Relaxed structures: P63/mmc Mg(0001) on P63/mmc PtSn(10-10)

8 cells of Mg(0001) on 3 of PtSn(10-10), with [1-100] along [0001]; the film is strained by +0.4% and −1.5% in the plane and +0.4% along its normal. The learned potential PET-MAD placed the film on the substrate, for up to three pairs of terminations. DFT then relaxed up to 6 Å on each side of the interface, with the rest of the substrate held and the rest of the film rigid, and the same atoms of each slab alone.

The interface (Mg40Pt24Sn24), relaxed in r2SCAN+rVV10:
88
Lattice="0 5.4663 0 -12.3842 0 0 0 0 38.4" pbc="T T F"
Sn -8.258 1.37 6.533
Sn -4.129 1.37 6.533
Sn -0.001 1.37 6.533
Pt -10.324 2.757 7.589
Pt -6.196 2.757 7.589
Pt -2.067 2.757 7.589
Pt -10.324 5.452 7.592
Pt -6.196 5.452 7.592
Pt -2.068 5.452 7.592
Sn -8.257 4.101 8.726
Sn -4.129 4.101 8.726
Sn -0.001 4.101 8.726
Sn -10.318 1.369 9.924
Sn -6.19 1.369 9.924
Sn -2.062 1.369 9.924
Pt -8.257 2.734 11.105
Pt -4.129 2.734 11.105
Pt -0.001 2.734 11.105
Pt -8.258 5.465 11.104
Pt -4.13 5.465 11.104
Pt -0.002 5.465 11.104
Sn -10.32 4.1 12.279
Sn -6.192 4.1 12.279
Sn -2.064 4.1 12.279
Sn -8.256 1.367 13.471
Sn -4.128 1.367 13.471
Sn 0 1.367 13.471
Pt -6.191 0 14.639
Pt -6.191 2.73 14.634
Pt -10.35 2.733 14.67
Pt -2.037 2.733 14.67
Pt -10.348 5.464 14.671
Pt -2.039 5.463 14.671
Sn -8.261 4.096 15.774
Sn -4.125 4.094 15.785
Sn -0.001 4.099 15.951
Sn -10.389 1.366 17.049
Sn -6.193 1.368 17.004
Sn -2.006 1.365 17.045
Pt -8.261 0.017 18.125
Pt -4.131 0.018 18.138
Pt -8.262 2.709 18.129
Pt -4.128 2.706 18.146
Pt -0.005 0.021 18.43
Pt -0.006 2.708 18.433
Sn -6.199 4.094 19.242
Sn -10.237 4.096 19.293
Sn -2.154 4.099 19.289
Mg -10.922 1.361 20.504
Mg -7.811 1.36 20.537
Mg -4.678 1.353 20.538
Mg -1.566 1.363 20.467
Mg -0.04 4.091 21.41
Mg -3.218 4.067 21.847
Mg -9.278 4.078 21.883
Mg -6.25 4.089 21.987
Mg -0.058 1.382 23.523
Mg -9.345 1.376 23.673
Mg -6.249 1.383 23.741
Mg -3.152 1.372 23.652
Mg -10.946 4.114 24.265
Mg -1.556 4.112 24.257
Mg -7.822 4.123 24.384
Mg -4.665 4.122 24.375
Mg -10.892 0.471 26.728
Mg -7.796 0.471 26.728
Mg -4.7 0.471 26.728
Mg -1.604 0.471 26.728
Mg -9.344 3.204 26.728
Mg -6.248 3.204 26.728
Mg -3.152 3.204 26.728
Mg -0.056 3.204 26.728
Mg -9.343 1.406 29.331
Mg -6.247 1.406 29.331
Mg -3.151 1.406 29.331
Mg -0.055 1.406 29.331
Mg -10.891 4.139 29.331
Mg -7.795 4.139 29.331
Mg -4.699 4.139 29.331
Mg -1.603 4.139 29.331
Mg -10.892 0.471 31.954
Mg -7.796 0.471 31.954
Mg -4.699 0.471 31.954
Mg -1.603 0.471 31.954
Mg -9.344 3.204 31.954
Mg -6.247 3.204 31.954
Mg -3.151 3.204 31.954
Mg -0.055 3.204 31.954

The strained slab of P63/mmc Mg(0001) alone (Mg40), relaxed in r2SCAN+rVV10:
40
Lattice="0 5.4663 0 -12.3842 0 0 0 0 24" pbc="T T F"
Mg -10.899 0.451 6.783
Mg -7.803 0.451 6.779
Mg -4.707 0.451 6.776
Mg -1.611 0.451 6.786
Mg -9.352 3.184 6.782
Mg -6.255 3.184 6.782
Mg -3.156 3.183 6.777
Mg -0.066 3.184 6.778
Mg -9.351 1.388 9.403
Mg -6.254 1.389 9.402
Mg -3.16 1.39 9.402
Mg -0.063 1.388 9.402
Mg -10.901 4.121 9.402
Mg -7.803 4.122 9.403
Mg -4.707 4.125 9.401
Mg -1.611 4.121 9.404
Mg -10.901 0.446 11.998
Mg -7.805 0.446 11.998
Mg -4.709 0.446 11.998
Mg -1.613 0.446 11.998
Mg -9.353 3.179 11.998
Mg -6.257 3.179 11.998
Mg -3.161 3.179 11.998
Mg -0.065 3.179 11.998
Mg -9.351 1.38 14.601
Mg -6.255 1.38 14.601
Mg -3.159 1.38 14.601
Mg -0.063 1.38 14.601
Mg -10.899 4.113 14.601
Mg -7.803 4.113 14.601
Mg -4.707 4.113 14.601
Mg -1.611 4.113 14.601
Mg -10.9 0.446 17.224
Mg -7.804 0.446 17.224
Mg -4.708 0.446 17.224
Mg -1.612 0.446 17.224
Mg -9.352 3.179 17.224
Mg -6.256 3.179 17.224
Mg -3.16 3.179 17.224
Mg -0.064 3.179 17.224
